Relaxed structures: P43212 Cu2S(102) on R-3m YOF(0001)

1 cell of Cu2S(102) on 4 of YOF(0001), with [010] along [1-210]; the film is strained by −4.0% and −4.6% in the plane and +6.6% along its normal. The learned potential PET-MAD placed the film on the substrate, for up to three pairs of terminations. DFT then relaxed up to 6 Å on each side of the interface, with the rest of the substrate held and the rest of the film rigid, and the same atoms of each slab alone.

The interface (56 Cu, 24 F, 24 O, 28 S and 24 Y atoms), relaxed in r2SCAN+rVV10:
156
Lattice="3.786 0 0 0 13.1152 0 0 0 56" pbc="T T F"
F 1.896 1.097 7.247
F 0.003 4.375 7.247
F 1.896 7.654 7.247
F 0.003 10.933 7.247
Y 0 2.186 8.31
Y 1.893 5.464 8.31
Y 0 8.743 8.31
Y 1.893 12.022 8.31
O 0.002 0 8.881
O 1.895 3.279 8.881
O 0.002 6.558 8.881
O 1.895 9.836 8.881
O 0.001 2.186 10.566
O 1.894 5.465 10.566
O 0.001 8.744 10.566
O 1.894 12.023 10.566
Y 3.785 0 11.129
Y 1.892 3.279 11.129
Y 3.785 6.558 11.129
Y 1.892 9.837 11.129
F 1.893 1.093 12.188
F 0 4.372 12.188
F 1.893 7.65 12.188
F 0 10.929 12.188
F 0 0 13.544
F 1.893 3.279 13.544
F 0 6.558 13.544
F 1.893 9.836 13.544
Y 1.893 1.093 14.591
Y 0 4.372 14.591
Y 1.893 7.65 14.591
Y 0 10.929 14.591
O 0 2.186 15.146
O 1.893 5.465 15.146
O 0 8.743 15.146
O 1.893 12.022 15.146
O 1.893 1.093 16.863
O 0 4.372 16.863
O 1.893 7.65 16.863
O 0 10.929 16.863
Y 0 2.186 17.419
Y 1.893 5.465 17.419
Y 0 8.743 17.419
Y 1.893 12.022 17.419
F 0 0 18.465
F 1.893 3.279 18.465
F 0 6.558 18.465
F 1.893 9.836 18.465
F 0 2.186 19.832
F 1.895 5.468 19.838
F 3.785 8.741 19.836
F 1.891 12.023 19.832
Y 1.896 3.279 20.877
Y 0.001 6.561 20.892
Y 1.889 9.836 20.882
Y 3.783 13.113 20.881
O 1.89 1.091 21.441
O 0.004 4.369 21.443
O 3.782 10.932 21.442
O 1.894 7.654 21.457
O 3.781 0.01 23.14
O 1.9 3.27 23.131
O 0.002 6.546 23.143
O 1.885 9.849 23.13
Y 1.891 1.097 23.692
Y 0.007 4.373 23.693
Y 1.892 7.661 23.72
Y 3.778 10.916 23.699
F 1.903 5.431 24.74
F 3.778 8.749 24.673
F 1.876 12.038 24.719
F 0.011 2.2 24.766
Cu 1.651 11.967 26.961
Cu 0.129 2.072 27.118
Cu 2.066 5.568 27.149
S 1.798 7.691 27.131
S 3.571 10.868 27.152
S 2.032 0.988 27.285
S 0.117 4.383 27.288
Cu 3.709 8.693 27.526
Cu 2.006 3.28 28.121
Cu 0.259 6.265 28.77
Cu 1.214 10.467 28.85
Cu 3.303 12.467 28.828
Cu 2.123 7.887 29.343
Cu 1.235 1.24 29.388
Cu 0.074 3.757 29.648
S 1.982 3.129 30.757
S 1.826 9.643 30.789
S 0.013 0.077 30.933
Cu 1.547 5.391 30.913
S 3.474 6.654 30.936
Cu 3.695 10.928 30.945
Cu 1.868 12.554 32.059
Cu 0.512 8.421 32.184
Cu 3.078 1.789 32.294
Cu 1.191 3.569 32.854
Cu 2.406 10.061 32.963
Cu 3.763 5.917 33.083
S 1.895 5.303 34.213
S 1.824 11.889 34.223
Cu 3.722 0.021 34.33
Cu 1.821 7.558 34.263
S 3.785 2.274 34.377
S 3.712 8.806 34.368
Cu 1.868 1.653 35.501
Cu 0.512 10.635 35.626
Cu 3.078 4.003 35.737
Cu 1.191 5.783 36.296
Cu 2.406 12.275 36.406
Cu 3.763 8.131 36.526
S 1.824 0.987 37.665
S 1.895 7.517 37.655
Cu 1.821 9.772 37.705
Cu 3.722 2.235 37.773
S 3.785 4.488 37.819
S 3.712 11.02 37.81
Cu 1.868 3.867 38.944
Cu 0.512 12.849 39.068
Cu 3.078 6.217 39.179
Cu 1.191 7.997 39.738
Cu 2.406 1.374 39.848
Cu 3.763 10.345 39.968
S 1.824 3.201 41.107
S 1.895 9.731 41.097
Cu 1.821 11.986 41.148
Cu 3.722 4.449 41.215
S 3.712 0.119 41.253
S 3.785 6.702 41.262
Cu 1.868 6.081 42.386
Cu 0.512 1.948 42.511
Cu 3.078 8.431 42.621
Cu 1.191 10.211 43.181
Cu 2.406 3.588 43.29
Cu 3.763 12.559 43.41
Cu 1.86 1.121 44.527
S 1.599 5.394 44.517
S 1.917 11.932 44.53
S 3.734 2.341 44.704
S 3.661 9.054 44.653
Cu 3.481 6.747 44.786
Cu 1.734 8.451 45.623
Cu 0.028 4.38 45.948
Cu 2.949 10.699 46.285
Cu 1.433 12.719 46.526
Cu 1.762 6.18 46.619
Cu 3.31 1.386 46.783
Cu 3.596 7.946 47.147
S 3.321 3.62 48.003
Cu 1.423 2.533 48.067
Cu 3.358 12.396 48.202
Cu 3.643 5.758 48.304
Cu 1.67 9.085 48.256
S 3.55 10.198 48.377
S 1.47 0.403 48.562
S 1.715 6.888 48.727

The strained slab of P43212 Cu2S(102) alone (56 Cu and 28 S atoms), relaxed in r2SCAN+rVV10:
84
Lattice="3.786 0 0 0 13.1152 0 0 0 35.84" pbc="T T F"
S 3.63 5.226 6.832
S 3.322 11.721 7.005
Cu 3.566 3.024 7.344
Cu 1.768 6.356 7.314
S 1.666 1.911 7.404
Cu 1.433 12.8 7.47
Cu 3.374 9.6 7.553
S 1.477 8.494 7.662
Cu 1.698 4.162 8.419
Cu 1.471 10.65 8.878
Cu 3.663 5.889 8.973
Cu 3.33 12.4 9.093
Cu 1.024 1.283 9.441
Cu 1.942 7.643 9.678
Cu 3.599 3.568 9.926
Cu 1.592 5.257 10.785
S 1.748 2.975 11.001
S 1.844 9.647 10.962
S 3.784 0.054 11.13
S 3.495 6.603 11.117
Cu 3.749 10.863 11.067
Cu 1.858 12.566 12.237
Cu 0.502 8.433 12.362
Cu 3.068 1.801 12.473
Cu 1.18 3.582 13.032
Cu 2.395 10.073 13.142
Cu 3.753 5.929 13.262
S 1.885 5.315 14.391
Cu 1.811 7.57 14.441
S 1.814 11.901 14.401
Cu 3.712 0.033 14.509
S 3.701 8.818 14.546
S 3.775 2.287 14.556
Cu 1.858 1.665 15.68
Cu 0.502 10.647 15.805
Cu 3.068 4.015 15.915
Cu 1.18 5.796 16.475
Cu 2.395 12.287 16.584
Cu 3.753 8.144 16.704
S 1.814 1 17.844
S 1.885 7.529 17.834
Cu 1.811 9.784 17.884
Cu 3.712 2.247 17.951
S 3.775 4.501 17.998
S 3.701 11.032 17.989
Cu 1.858 3.879 19.122
Cu 0.502 12.861 19.247
Cu 3.068 6.229 19.358
Cu 1.18 8.01 19.917
Cu 2.395 1.386 20.026
Cu 3.753 10.358 20.147
S 1.814 3.214 21.286
S 1.885 9.743 21.276
Cu 1.811 11.998 21.326
S 3.701 0.131 21.431
Cu 3.712 4.461 21.394
S 3.775 6.715 21.44
Cu 1.858 6.093 22.564
Cu 0.502 1.96 22.689
Cu 3.068 8.443 22.8
Cu 1.18 10.224 23.359
Cu 2.395 3.6 23.469
Cu 3.753 12.572 23.589
Cu 1.85 1.133 24.706
S 1.589 5.406 24.696
S 1.907 11.944 24.709
S 3.651 9.066 24.832
S 3.724 2.354 24.883
Cu 3.47 6.759 24.964
Cu 1.724 8.464 25.802
Cu 0.017 4.392 26.127
Cu 2.939 10.711 26.463
Cu 1.422 12.732 26.705
Cu 1.752 6.193 26.797
Cu 3.299 1.398 26.962
Cu 3.586 7.958 27.326
Cu 1.412 2.545 28.246
S 3.311 3.632 28.182
Cu 1.659 9.097 28.434
Cu 3.348 12.408 28.381
Cu 3.633 5.771 28.482
S 3.54 10.211 28.556
S 1.46 0.415 28.74
S 1.704 6.9 28.906
